Relaxed point defects in MoTeSe (Pnnm)

Each is one defect in a periodic cell, named by the atoms that it adds and removes. Nearby atoms may have rearranged, and its site needn't be the most stable one. Unless it was free, the lattice is the bulk crystal's, which may come from another functional.

One Se vacancy (Mo24Se23Te24, charge -2), loosely relaxed in r2SCAN+rVV10:
71
Lattice="11.8023 0 0 5.9011 0 -10.258 0 13.8078 0" pbc="T T T"
Se 15.861 5.041 -10.25
Te 9.949 1.525 -10.241
Te 15.892 1.597 -10.248
Mo 13.894 3.437 -10.245
Mo 11.028 3.401 -8.656
Te 7.119 5.289 -8.621
Te 12.883 5.347 -8.601
Te 10.666 8.483 -8.561
Te 16.577 8.471 -8.556
Mo 6.745 10.352 -8.56
Mo 12.652 10.35 -8.558
Se 16.587 11.952 -8.552
Se 7.007 1.849 -8.547
Se 12.928 1.826 -8.538
Mo 5.061 3.467 -8.53
Se 10.693 11.955 -8.548
Te 9.993 1.601 -6.864
Mo 13.903 3.463 -6.855
Se 9.995 4.998 -6.937
Te 4.081 1.599 -6.817
Mo 8 3.455 -6.845
Se 4.061 5.073 -6.834
Se 7.738 8.762 -6.847
Se 13.64 8.759 -6.845
Mo 9.696 10.363 -6.843
Mo 15.601 10.358 -6.844
Te 7.718 12.233 -6.844
Te 13.63 12.235 -6.843
Se 7.008 1.891 -5.114
Se 12.907 1.875 -5.139
Mo 5.051 3.483 -5.114
Mo 10.951 3.47 -5.131
Te 7.035 5.341 -5.128
Te 12.936 5.322 -5.123
Te 4.77 8.474 -5.131
Te 10.673 8.475 -5.139
Mo 6.746 10.347 -5.133
Mo 12.648 10.349 -5.134
Se 4.789 11.951 -5.135
Se 10.691 11.952 -5.133
Te 4.105 1.61 -3.371
Te 9.96 1.607 -3.418
Mo 2.084 3.438 -3.401
Mo 7.99 3.477 -3.396
Se 9.964 5.07 -3.413
Se 7.74 8.76 -3.419
Se 13.641 8.76 -3.42
Mo 3.795 10.363 -3.427
Mo 9.701 10.359 -3.427
Te 7.724 12.232 -3.425
Te 13.626 12.241 -3.431
Se 4.067 5.013 -3.317
Se 1.08 1.811 -1.737
Se 6.989 1.862 -1.708
Mo 10.966 3.471 -1.714
Te 1.203 5.324 -1.678
Te 4.762 8.482 -1.708
Te 10.677 8.475 -1.716
Mo 6.746 10.352 -1.711
Mo 12.652 10.356 -1.715
Se 4.79 11.959 -1.718
Se 10.686 11.951 -1.714
Mo 5.047 3.44 -1.551
Te 6.966 5.348 -1.637
Mo 2.085 3.344 -0.066
Se 1.842 8.767 -0.009
Se 7.736 8.757 -0.006
Mo 3.795 10.376 -0.009
Mo 9.694 10.357 -0.004
Te 1.814 12.241 -0.007
Te 7.728 12.237 -0.004

One Te vacancy (Mo24Se24Te23, charge -1, atomic moments summing to 0.9 μB), loosely relaxed in r2SCAN+rVV10:
71
Lattice="11.8023 0 0 5.9011 0 -10.258 0 13.8078 0" pbc="T T T"
Te 15.866 1.555 -10.251
Mo 13.887 3.434 -10.254
Se 15.87 5.008 -10.254
Mo 8.14 3.494 -10.214
Se 7.103 1.847 -8.591
Se 12.796 1.883 -8.593
Mo 10.846 3.532 -8.589
Te 7.028 5.316 -8.56
Te 16.577 8.486 -8.55
Mo 6.756 10.355 -8.553
Mo 12.654 10.354 -8.551
Se 10.695 11.953 -8.557
Se 16.6 11.955 -8.551
Mo 5.073 3.42 -8.549
Te 12.911 5.315 -8.545
Te 10.682 8.481 -8.546
Te 9.961 1.561 -6.962
Mo 8.017 3.443 -6.858
Te 4.077 1.551 -6.828
Mo 13.893 3.419 -6.843
Se 4.063 5.003 -6.841
Se 9.964 5.066 -6.831
Se 7.746 8.766 -6.839
Se 13.648 8.766 -6.838
Mo 9.706 10.367 -6.844
Mo 15.604 10.37 -6.842
Te 7.73 12.237 -6.846
Te 13.625 12.239 -6.844
Se 7.017 1.847 -5.136
Se 12.912 1.841 -5.122
Mo 5.04 3.424 -5.105
Mo 10.94 3.423 -5.149
Te 7.021 5.286 -5.119
Te 12.922 5.286 -5.132
Te 4.778 8.488 -5.134
Te 10.68 8.487 -5.129
Mo 6.754 10.358 -5.133
Mo 12.657 10.357 -5.13
Se 4.795 11.959 -5.128
Se 10.697 11.957 -5.132
Te 9.981 1.55 -3.425
Mo 2.111 3.434 -3.398
Mo 7.998 3.418 -3.403
Se 9.967 5.004 -3.414
Se 4.054 5.062 -3.431
Se 7.747 8.768 -3.423
Se 13.648 8.766 -3.421
Mo 3.804 10.369 -3.42
Mo 9.704 10.37 -3.422
Te 7.726 12.239 -3.421
Te 13.631 12.241 -3.419
Te 4.072 1.573 -3.29
Se 6.915 1.876 -1.661
Mo 10.962 3.422 -1.697
Mo 5.002 3.543 -1.676
Te 1.14 5.297 -1.68
Te 7.042 5.333 -1.712
Te 4.781 8.482 -1.719
Te 10.678 8.485 -1.713
Mo 6.753 10.355 -1.713
Mo 12.658 10.356 -1.712
Se 4.794 11.954 -1.702
Se 10.699 11.955 -1.71
Se 1.202 1.87 -1.63
Se 4.084 5.17 -0.006
Se 1.842 8.76 -0.002
Se 7.747 8.766 -0.002
Mo 3.805 10.352 -0.003
Mo 9.703 10.368 -0.004
Te 1.844 12.236 -0.003
Te 7.723 12.237 -0.003

One Mo vacancy (Mo23Se24Te24, charge -4, atomic moments summing to 1.7 μB), relaxed in r2SCAN+rVV10:
71
Lattice="11.8023 0 0 5.9011 0 -10.258 0 13.8078 0" pbc="T T T"
Te 10.085 1.507 -10.254
Mo 9.707 10.347 -10.256
Mo 13.939 3.445 -10.248
Mo 11.092 3.444 -8.587
Te 12.976 5.352 -8.552
Te 10.675 8.445 -8.558
Te 16.591 8.446 -8.552
Mo 12.644 10.337 -8.559
Se 10.691 11.944 -8.554
Se 12.99 1.826 -8.542
Se 7.032 1.967 -8.545
Mo 4.995 3.483 -8.5
Te 6.989 5.346 -8.538
Mo 6.751 10.339 -8.54
Se 16.599 11.943 -8.549
Te 9.92 1.636 -6.905
Se 9.912 4.991 -6.917
Mo 9.695 10.346 -6.852
Te 4.085 1.582 -6.809
Mo 13.907 3.456 -6.826
Se 4.049 5.075 -6.793
Se 7.742 8.734 -6.845
Se 13.645 8.753 -6.843
Mo 15.61 10.346 -6.845
Te 7.725 12.24 -6.85
Te 13.628 12.212 -6.84
Mo 7.879 3.446 -6.748
Se 12.878 1.845 -5.172
Mo 10.945 3.471 -5.155
Se 6.979 1.833 -5.066
Mo 5.044 3.463 -5.09
Te 6.993 5.361 -5.088
Te 12.893 5.365 -5.145
Te 4.778 8.461 -5.129
Te 10.675 8.463 -5.134
Mo 6.755 10.338 -5.142
Mo 12.658 10.336 -5.121
Se 4.792 11.935 -5.127
Se 10.692 11.932 -5.133
Mo 2.02 3.46 -3.489
Se 9.95 5.074 -3.456
Te 4.024 1.61 -3.368
Te 9.987 1.588 -3.446
Mo 8.01 3.453 -3.41
Se 4.026 5.016 -3.364
Se 13.642 8.734 -3.412
Se 7.745 8.752 -3.421
Mo 3.792 10.348 -3.418
Mo 9.709 10.345 -3.411
Te 7.728 12.215 -3.421
Te 13.622 12.237 -3.414
Mo 10.918 3.485 -1.754
Se 7.068 1.837 -1.702
Mo 5.145 3.444 -1.705
Te 7.053 5.341 -1.689
Te 1.099 5.393 -1.734
Te 4.77 8.449 -1.706
Te 10.693 8.44 -1.711
Mo 6.746 10.337 -1.709
Mo 12.65 10.337 -1.719
Se 4.786 11.94 -1.709
Se 10.7 11.946 -1.71
Se 1.176 2.04 -1.647
Te 10.045 1.603 -0.001
Se 4.019 4.906 -0.005
Se 9.984 5.055 -0.002
Se 7.751 8.748 -0.003
Se 1.839 8.751 0.001
Mo 9.71 10.356 -0.007
Te 1.826 12.232 0.001
Te 7.725 12.226 -0.005

One Mo vacancy (Mo23Se24Te24, charge -2, atomic moments summing to 1.6 μB), relaxed in r2SCAN+rVV10:
71
Lattice="11.8023 0 0 5.9011 0 -10.258 0 13.8078 0" pbc="T T T"
Te 15.922 1.577 -10.253
Mo 13.938 3.44 -10.248
Se 7.027 2.03 -8.578
Mo 11.072 3.45 -8.622
Te 10.673 8.462 -8.559
Te 16.572 8.469 -8.556
Mo 6.746 10.344 -8.55
Mo 12.646 10.343 -8.556
Se 10.69 11.945 -8.553
Se 16.591 11.947 -8.552
Se 12.98 1.838 -8.533
Mo 4.973 3.486 -8.519
Te 12.977 5.346 -8.544
Te 6.943 5.381 -8.52
Te 9.917 1.644 -6.924
Se 9.915 4.998 -6.925
Mo 9.694 10.352 -6.851
Te 4.069 1.586 -6.807
Mo 7.872 3.452 -6.782
Mo 13.902 3.462 -6.805
Se 4.041 5.076 -6.792
Se 7.737 8.751 -6.845
Se 13.641 8.755 -6.843
Mo 15.601 10.354 -6.846
Te 7.718 12.236 -6.848
Te 13.624 12.222 -6.842
Se 12.877 1.854 -5.151
Se 6.991 1.854 -5.079
Mo 5.044 3.465 -5.093
Mo 10.942 3.476 -5.145
Te 6.998 5.363 -5.095
Te 12.906 5.354 -5.083
Te 4.771 8.472 -5.132
Te 10.671 8.471 -5.139
Mo 6.749 10.344 -5.137
Mo 12.651 10.343 -5.131
Se 4.789 11.942 -5.132
Se 10.689 11.942 -5.139
Te 4.052 1.565 -3.396
Te 10.002 1.579 -3.449
Mo 2.076 3.428 -3.44
Mo 8.033 3.458 -3.415
Se 4.038 5.025 -3.376
Se 9.978 5.067 -3.428
Se 7.742 8.757 -3.422
Se 13.64 8.752 -3.416
Mo 3.794 10.353 -3.422
Mo 9.703 10.354 -3.424
Te 7.724 12.223 -3.425
Te 13.621 12.233 -3.42
Se 7.079 1.837 -1.719
Mo 5.135 3.42 -1.746
Mo 10.934 3.455 -1.721
Te 7.05 5.327 -1.698
Te 4.77 8.464 -1.71
Te 10.68 8.468 -1.714
Mo 6.745 10.344 -1.712
Mo 12.651 10.346 -1.713
Se 4.787 11.944 -1.714
Se 10.694 11.948 -1.714
Se 1.177 1.97 -1.641
Te 1.172 5.273 -1.564
Te 4.236 1.463 -0.018
Se 4.036 4.864 -0.029
Se 9.967 5.056 -0.014
Se 1.838 8.757 -0.001
Se 7.742 8.754 -0.004
Mo 3.8 10.356 -0.004
Mo 9.698 10.359 -0.008
Te 1.823 12.234 -0.001
Te 7.719 12.23 -0.006

One Mo vacancy (Mo23Se24Te24, charge -3, atomic moments summing to 0.9 μB), relaxed in r2SCAN+rVV10:
71
Lattice="11.8023 0 0 5.9011 0 -10.258 0 13.8078 0" pbc="T T T"
Te 15.943 1.59 -10.256
Mo 13.941 3.442 -10.25
Se 7.739 8.752 -10.256
Te 7.723 12.232 -10.257
Mo 11.075 3.451 -8.611
Te 12.977 5.351 -8.552
Te 10.673 8.455 -8.558
Te 16.582 8.455 -8.551
Mo 12.645 10.34 -8.557
Se 12.978 1.834 -8.544
Se 7.024 1.961 -8.528
Mo 4.991 3.483 -8.5
Te 6.952 5.364 -8.514
Mo 6.747 10.34 -8.543
Se 10.69 11.943 -8.55
Se 16.596 11.944 -8.548
Te 9.912 1.65 -6.919
Se 9.908 5 -6.923
Te 4.07 1.582 -6.809
Mo 7.865 3.45 -6.766
Mo 13.893 3.456 -6.821
Se 4.037 5.071 -6.789
Se 7.739 8.739 -6.843
Se 13.642 8.755 -6.842
Mo 9.694 10.347 -6.848
Mo 15.605 10.35 -6.843
Te 7.722 12.236 -6.847
Te 13.625 12.217 -6.84
Se 12.871 1.845 -5.174
Mo 10.947 3.482 -5.152
Se 6.988 1.844 -5.069
Mo 5.043 3.461 -5.09
Te 6.994 5.361 -5.084
Te 12.901 5.367 -5.114
Te 4.774 8.465 -5.13
Te 10.674 8.465 -5.134
Mo 6.752 10.34 -5.139
Mo 12.654 10.339 -5.124
Se 4.791 11.939 -5.129
Se 10.689 11.936 -5.133
Te 9.994 1.588 -3.454
Mo 2.051 3.441 -3.485
Te 4.041 1.582 -3.383
Mo 8.022 3.455 -3.408
Se 4.036 5.016 -3.37
Se 9.969 5.07 -3.437
Se 13.642 8.745 -3.414
Se 7.742 8.755 -3.419
Mo 9.705 10.348 -3.415
Mo 3.794 10.352 -3.421
Te 7.726 12.218 -3.422
Te 13.62 12.235 -3.415
Se 7.08 1.831 -1.709
Mo 5.155 3.43 -1.728
Mo 10.941 3.467 -1.74
Te 7.06 5.339 -1.693
Te 1.138 5.379 -1.699
Te 4.769 8.46 -1.707
Te 10.686 8.453 -1.709
Mo 6.745 10.341 -1.709
Mo 12.649 10.34 -1.714
Se 4.785 11.942 -1.71
Se 10.697 11.947 -1.711
Se 1.195 2.045 -1.64
Te 4.212 1.473 -0.012
Se 4.016 4.859 -0.031
Se 9.988 5.048 -0.007
Se 7.747 8.752 -0.002
Mo 3.8 10.353 0.001
Mo 9.705 10.358 -0.005
Te 7.724 12.229 -0.004

One Mo vacancy (Mo23Se24Te24, charge -1, atomic moments summing to 2.5 μB), relaxed in r2SCAN+rVV10:
71
Lattice="11.8023 0 0 5.9011 0 -10.258 0 13.8078 0" pbc="T T T"
Te 15.89 1.559 -10.252
Se 15.875 5.027 -10.257
Se 6.989 1.953 -8.573
Mo 11.009 3.484 -8.589
Te 6.961 5.337 -8.574
Te 10.672 8.463 -8.556
Te 16.571 8.472 -8.553
Mo 12.644 10.341 -8.554
Se 10.688 11.944 -8.554
Se 12.925 1.862 -8.542
Mo 4.981 3.446 -8.505
Te 12.961 5.345 -8.547
Mo 6.746 10.344 -8.55
Se 16.591 11.947 -8.55
Te 9.947 1.63 -6.894
Se 9.943 5.043 -6.877
Te 4.041 1.567 -6.803
Mo 7.938 3.467 -6.828
Mo 13.892 3.459 -6.807
Se 4.039 5.065 -6.808
Se 7.737 8.751 -6.845
Se 13.639 8.755 -6.839
Mo 9.694 10.353 -6.849
Mo 15.598 10.356 -6.844
Te 7.72 12.233 -6.848
Te 13.619 12.221 -6.843
Se 12.882 1.847 -5.139
Se 7.011 1.869 -5.122
Mo 5.044 3.46 -5.117
Mo 10.951 3.475 -5.13
Te 7.01 5.349 -5.123
Te 12.916 5.353 -5.064
Te 4.77 8.477 -5.131
Te 10.672 8.476 -5.135
Mo 6.749 10.344 -5.137
Mo 12.651 10.343 -5.129
Se 4.788 11.943 -5.131
Se 10.688 11.941 -5.136
Te 4.08 1.567 -3.405
Te 10.006 1.563 -3.444
Mo 2.095 3.419 -3.437
Mo 8.034 3.453 -3.421
Se 4.057 5.026 -3.395
Se 9.988 5.06 -3.408
Se 7.741 8.757 -3.423
Se 13.642 8.755 -3.415
Mo 3.796 10.357 -3.42
Mo 9.7 10.355 -3.422
Te 7.721 12.223 -3.424
Te 13.621 12.233 -3.419
Se 7.074 1.834 -1.726
Se 1.169 1.926 -1.653
Mo 5.148 3.441 -1.744
Mo 10.938 3.438 -1.715
Te 7.069 5.339 -1.711
Te 4.771 8.467 -1.713
Te 10.678 8.473 -1.711
Mo 6.745 10.343 -1.713
Mo 12.651 10.347 -1.711
Se 4.787 11.946 -1.708
Se 10.692 11.946 -1.711
Te 1.224 5.225 -1.497
Se 4.103 4.985 -0.058
Te 4.094 1.59 -0.041
Mo 8.018 3.442 0
Se 1.837 8.756 0
Se 7.741 8.755 -0.003
Mo 3.799 10.352 -0.003
Mo 9.697 10.359 -0.004
Te 1.823 12.229 0
Te 7.716 12.225 -0.004

One interstitial Se atom (Mo24Se25Te24, charge -2), relaxed in r2SCAN+rVV10:
73
Lattice="11.8023 0 0 5.9011 0 -10.258 0 13.8078 0" pbc="T T T"
Te 9.922 1.692 -10.251
Mo 7.966 3.588 -10.25
Mo 13.781 3.66 -10.25
Se 9.931 5.163 -10.252
Se 15.797 5.187 -10.251
Se 7.812 8.619 -10.256
Se 13.678 8.642 -10.254
Mo 15.642 10.217 -10.256
Te 13.687 12.113 -10.254
Se 5.902 -0.001 -10.245
Te 7.895 12.057 -10.248
Se 12.858 1.973 -8.564
Se 10.746 11.834 -8.569
Se 6.982 2.031 -8.522
Mo 4.997 3.592 -8.539
Mo 10.903 3.567 -8.528
Te 6.997 5.44 -8.524
Te 12.859 5.459 -8.498
Te 10.748 8.348 -8.51
Te 16.61 8.363 -8.529
Mo 6.809 10.208 -8.542
Mo 12.703 10.238 -8.532
Se 16.628 11.768 -8.522
Te 4.048 1.667 -6.864
Te 7.759 12.135 -6.87
Te 9.938 1.667 -6.825
Mo 13.861 3.535 -6.841
Mo 7.985 3.579 -6.801
Se 4.005 5.148 -6.818
Se 9.934 5.154 -6.808
Se 7.801 8.654 -6.821
Se 13.672 8.651 -6.81
Mo 15.621 10.229 -6.807
Mo 9.75 10.268 -6.846
Te 13.667 12.137 -6.831
Se 6.982 1.948 -5.122
Se 12.881 1.948 -5.122
Mo 5.016 3.544 -5.132
Mo 10.915 3.546 -5.112
Te 6.986 5.418 -5.11
Te 12.891 5.418 -5.134
Te 4.817 8.388 -5.112
Te 10.72 8.387 -5.137
Mo 6.792 10.26 -5.136
Mo 12.691 10.262 -5.117
Se 4.826 11.858 -5.126
Se 10.726 11.859 -5.125
Te 4.041 1.667 -3.416
Te 9.948 1.671 -3.378
Mo 7.957 3.538 -3.4
Mo 2.085 3.574 -3.44
Se 4.034 5.153 -3.437
Se 9.907 5.151 -3.426
Se 7.775 8.653 -3.439
Se 13.701 8.658 -3.429
Mo 9.724 10.229 -3.445
Mo 3.847 10.271 -3.406
Te 7.768 12.138 -3.422
Te 13.66 12.138 -3.385
Se 1.079 2.034 -1.724
Se 6.962 1.97 -1.679
Mo 5.006 3.566 -1.716
Mo 10.9 3.597 -1.705
Te 1.097 5.442 -1.718
Te 6.959 5.459 -1.738
Te 4.847 8.346 -1.748
Te 10.711 8.365 -1.723
Mo 6.803 10.238 -1.719
Mo 12.709 10.215 -1.707
Se 4.849 11.834 -1.684
Se 10.726 11.778 -1.724
Te 9.812 1.75 0
Mo 3.925 10.147 0.001

One interstitial Se atom (Mo24Se25Te24, charge -1, atomic moments summing to 0.8 μB), relaxed in r2SCAN+rVV10:
73
Lattice="11.8023 0 0 5.9011 0 -10.258 0 13.8078 0" pbc="T T T"
Se 9.95 5.171 -10.25
Se 7.794 8.625 -10.256
Se 13.659 8.634 -10.255
Te 7.823 12.021 -10.256
Te 13.679 12.103 -10.256
Se 5.903 13.806 -10.251
Te 9.93 1.703 -10.25
Te 15.786 1.785 -10.248
Mo 7.982 3.606 -10.248
Mo 13.808 3.627 -10.245
Se 15.815 5.18 -10.249
Se 12.87 1.974 -8.55
Se 10.735 11.831 -8.559
Se 7.009 2.056 -8.507
Mo 5.03 3.612 -8.523
Mo 10.921 3.575 -8.53
Te 7.019 5.464 -8.521
Te 12.883 5.457 -8.515
Te 16.588 8.341 -8.53
Te 10.725 8.354 -8.528
Mo 6.775 10.191 -8.532
Mo 12.688 10.232 -8.537
Se 16.599 11.749 -8.516
Te 7.74 12.114 -6.86
Te 4.063 1.689 -6.85
Te 9.949 1.688 -6.822
Mo 8.003 3.601 -6.794
Mo 13.878 3.551 -6.842
Se 4.022 5.166 -6.813
Se 9.955 5.17 -6.816
Se 7.783 8.639 -6.821
Se 13.653 8.635 -6.821
Mo 15.604 10.208 -6.807
Mo 9.731 10.254 -6.85
Te 13.657 12.119 -6.83
Se 6.996 1.969 -5.12
Se 12.898 1.97 -5.121
Mo 5.032 3.565 -5.124
Mo 10.932 3.565 -5.115
Te 7.005 5.434 -5.1
Te 12.907 5.431 -5.137
Te 4.799 8.375 -5.11
Te 10.702 8.372 -5.146
Mo 6.775 10.241 -5.133
Mo 12.675 10.241 -5.123
Se 4.809 11.836 -5.126
Se 10.711 11.836 -5.127
Mo 9.704 10.206 -3.453
Te 4.05 1.686 -3.418
Te 9.967 1.691 -3.388
Mo 2.102 3.597 -3.44
Mo 7.977 3.551 -3.397
Se 4.053 5.17 -3.426
Se 9.924 5.166 -3.426
Se 7.752 8.636 -3.431
Se 13.685 8.64 -3.434
Mo 3.829 10.255 -3.405
Te 7.758 12.118 -3.426
Te 13.644 12.117 -3.398
Se 6.972 1.975 -1.688
Se 1.108 2.055 -1.731
Mo 5.02 3.573 -1.711
Mo 10.933 3.614 -1.715
Te 1.119 5.464 -1.717
Te 6.983 5.453 -1.72
Te 4.825 8.35 -1.732
Te 10.688 8.343 -1.727
Mo 6.786 10.231 -1.717
Mo 12.677 10.194 -1.724
Se 10.698 11.75 -1.74
Se 4.837 11.833 -1.697
Mo 3.899 10.179 -0.002
Mo 9.726 10.199 0.001

One interstitial Te atom (Mo24Se24Te25, charge -2), relaxed in r2SCAN+rVV10:
73
Lattice="11.8023 0 0 5.9011 0 -10.258 0 13.8078 0" pbc="T T T"
Te 9.905 1.739 -10.255
Mo 7.969 3.656 -10.251
Mo 13.745 3.72 -10.251
Se 9.939 5.213 -10.252
Se 15.775 5.248 -10.251
Te 8.001 11.967 -10.251
Se 12.846 2.013 -8.566
Se 10.811 11.816 -8.579
Se 6.975 2.107 -8.522
Mo 10.901 3.609 -8.527
Mo 4.986 3.66 -8.533
Te 7.003 5.49 -8.514
Te 12.855 5.504 -8.488
Te 10.808 8.32 -8.508
Te 16.655 8.331 -8.527
Mo 6.87 10.155 -8.542
Mo 12.757 10.217 -8.537
Se 16.689 11.716 -8.533
Te 4.053 1.711 -6.872
Mo 9.805 10.248 -6.864
Te 7.808 12.11 -6.889
Te 9.941 1.705 -6.824
Mo 7.993 3.623 -6.792
Mo 13.861 3.571 -6.847
Se 3.998 5.196 -6.808
Se 9.937 5.194 -6.805
Se 7.861 8.625 -6.819
Se 13.724 8.632 -6.816
Mo 15.668 10.208 -6.812
Te 13.717 12.121 -6.839
Te 10.774 8.37 -5.153
Se 6.984 1.984 -5.121
Se 12.885 1.985 -5.126
Mo 5.017 3.581 -5.133
Mo 10.916 3.584 -5.11
Te 6.987 5.451 -5.109
Te 12.894 5.451 -5.142
Te 4.866 8.376 -5.12
Mo 6.845 10.242 -5.146
Mo 12.744 10.244 -5.124
Se 4.876 11.841 -5.134
Se 10.775 11.838 -5.138
Mo 2.097 3.624 -3.454
Se 7.821 8.626 -3.455
Se 13.764 8.626 -3.452
Mo 9.764 10.196 -3.47
Te 4.043 1.704 -3.42
Te 9.953 1.717 -3.368
Mo 7.957 3.577 -3.397
Se 4.04 5.198 -3.444
Se 9.898 5.203 -3.44
Mo 3.896 10.254 -3.414
Te 7.822 12.121 -3.434
Te 13.705 12.116 -3.382
Te 4.905 8.321 -1.772
Se 6.948 2.012 -1.679
Se 1.073 2.126 -1.732
Mo 5 3.609 -1.722
Mo 10.885 3.674 -1.716
Te 1.105 5.495 -1.732
Te 6.951 5.503 -1.749
Te 10.759 8.334 -1.742
Mo 6.86 10.215 -1.734
Mo 12.779 10.16 -1.726
Se 10.784 11.707 -1.742
Se 4.915 11.81 -1.694
Te 0.029 0.012 -0.026
Te 9.762 1.859 -0.002
Se 1.985 8.577 -0.004
Se 7.82 8.613 -0.005
Mo 4.018 10.102 -0.004
Mo 9.791 10.171 -0.004
Te 7.852 12.087 -0.007

One interstitial Te atom (Mo24Se24Te25, charge -1, atomic moments summing to 0.8 μB), relaxed in r2SCAN+rVV10:
73
Lattice="11.8023 0 0 5.9011 0 -10.258 0 13.8078 0" pbc="T T T"
Te 9.926 1.726 -10.253
Te 15.73 1.872 -10.252
Mo 7.997 3.652 -10.252
Se 9.966 5.203 -10.252
Se 15.802 5.226 -10.252
Mo 13.775 3.674 -10.247
Se 12.865 1.994 -8.552
Se 10.793 11.83 -8.568
Se 7.014 2.119 -8.503
Mo 10.924 3.597 -8.528
Mo 5.024 3.664 -8.516
Te 7.035 5.499 -8.513
Te 12.881 5.487 -8.5
Te 10.781 8.342 -8.522
Te 16.628 8.325 -8.53
Mo 6.833 10.159 -8.531
Mo 12.738 10.229 -8.541
Se 16.648 11.707 -8.519
Te 4.078 1.711 -6.863
Mo 9.779 10.255 -6.862
Te 7.781 12.114 -6.881
Te 9.956 1.702 -6.821
Mo 8.02 3.631 -6.783
Mo 13.884 3.569 -6.846
Se 4.021 5.198 -6.804
Se 9.968 5.195 -6.811
Se 7.836 8.628 -6.818
Se 13.694 8.629 -6.824
Mo 15.641 10.197 -6.804
Te 13.702 12.122 -6.835
Te 10.751 8.367 -5.162
Se 7.006 1.985 -5.121
Se 12.908 1.985 -5.126
Mo 5.039 3.582 -5.128
Mo 10.941 3.582 -5.116
Te 7.009 5.458 -5.098
Te 12.913 5.455 -5.145
Te 4.847 8.37 -5.115
Mo 6.82 10.244 -5.144
Mo 12.721 10.242 -5.131
Se 4.851 11.84 -5.134
Se 10.754 11.84 -5.139
Mo 2.121 3.628 -3.456
Se 13.739 8.627 -3.456
Mo 9.739 10.194 -3.478
Te 4.059 1.702 -3.423
Te 9.98 1.713 -3.379
Mo 7.981 3.57 -3.398
Se 4.066 5.197 -3.436
Se 9.924 5.198 -3.442
Se 7.792 8.629 -3.449
Mo 3.877 10.256 -3.414
Te 7.804 12.124 -3.439
Te 13.683 12.113 -3.397
Te 4.88 8.338 -1.758
Se 10.745 11.705 -1.757
Se 6.967 1.996 -1.691
Se 1.113 2.121 -1.741
Mo 5.022 3.596 -1.718
Mo 10.927 3.667 -1.729
Te 1.135 5.501 -1.731
Te 6.979 5.483 -1.738
Te 10.727 8.328 -1.747
Mo 6.837 10.228 -1.732
Mo 12.736 10.161 -1.744
Se 4.896 11.831 -1.707
Te 0.029 0.009 -0.004
Se 1.958 8.6 -0.007
Se 7.794 8.622 -0.007
Mo 3.985 10.151 -0.012
Mo 9.764 10.173 -0.007
Te 2.029 11.952 -0.006
Te 7.834 12.098 -0.006

One interstitial Mo atom (Mo25Se24Te24, charge +4), relaxed in r2SCAN+rVV10:
73
Lattice="11.8023 0 0 5.9011 0 -10.258 0 13.8078 0" pbc="T T T"
Se 7.579 8.756 -10.251
Se 13.37 8.78 -10.23
Mo 15.44 10.293 -10.24
Mo 9.507 10.39 -10.242
Te 7.534 12.245 -10.247
Te 13.479 12.203 -10.246
Mo 11.697 6.693 -10.073
Se 7.176 1.871 -8.552
Se 13.083 1.908 -8.553
Mo 5.218 3.458 -8.563
Mo 11.163 3.579 -8.591
Te 7.143 5.377 -8.56
Te 10.492 8.505 -8.552
Te 13.284 5.331 -8.528
Te 16.431 8.438 -8.525
Mo 6.593 10.335 -8.543
Mo 12.484 10.382 -8.471
Se 16.416 11.905 -8.549
Se 10.51 11.96 -8.512
Te 10.163 1.654 -6.901
Mo 8.163 3.499 -6.87
Te 4.234 1.565 -6.845
Mo 14.092 3.471 -6.799
Se 4.269 5.041 -6.828
Se 10.128 5.088 -6.842
Se 13.465 8.738 -6.829
Se 7.574 8.764 -6.818
Mo 15.42 10.329 -6.834
Mo 9.542 10.354 -6.798
Te 7.569 12.222 -6.822
Te 13.484 12.259 -6.81
Se 7.201 1.885 -5.165
Te 7.176 5.361 -5.156
Se 13.074 1.876 -5.128
Mo 5.226 3.456 -5.138
Mo 11.127 3.494 -5.148
Te 13.098 5.368 -5.108
Te 4.614 8.453 -5.13
Te 10.519 8.45 -5.107
Mo 6.577 10.336 -5.115
Mo 12.478 10.341 -5.148
Se 4.614 11.924 -5.124
Se 10.516 11.936 -5.095
Te 10.122 1.585 -3.466
Mo 8.17 3.473 -3.451
Se 4.232 5.06 -3.461
Te 4.237 1.559 -3.441
Mo 2.269 3.467 -3.424
Se 10.129 5.055 -3.446
Se 7.552 8.747 -3.4
Se 13.466 8.764 -3.431
Mo 3.64 10.33 -3.421
Mo 9.527 10.322 -3.4
Te 7.573 12.223 -3.412
Te 13.476 12.212 -3.417
Mo 5.228 3.454 -1.794
Te 1.228 5.364 -1.758
Se 1.261 1.86 -1.735
Se 7.198 1.866 -1.737
Mo 11.104 3.455 -1.738
Te 7.234 5.351 -1.713
Te 10.526 8.438 -1.705
Mo 12.489 10.329 -1.699
Mo 6.554 10.359 -1.72
Se 10.512 11.904 -1.683
Se 4.605 11.951 -1.712
Te 4.584 8.457 -1.648
Se 4.126 4.967 -0.12
Te 4.234 1.641 -0.01
Te 10.16 1.55 -0.017
Mo 8.222 3.437 -0.02
Mo 2.173 3.475 -0.024
Se 10.159 5.05 -0.025
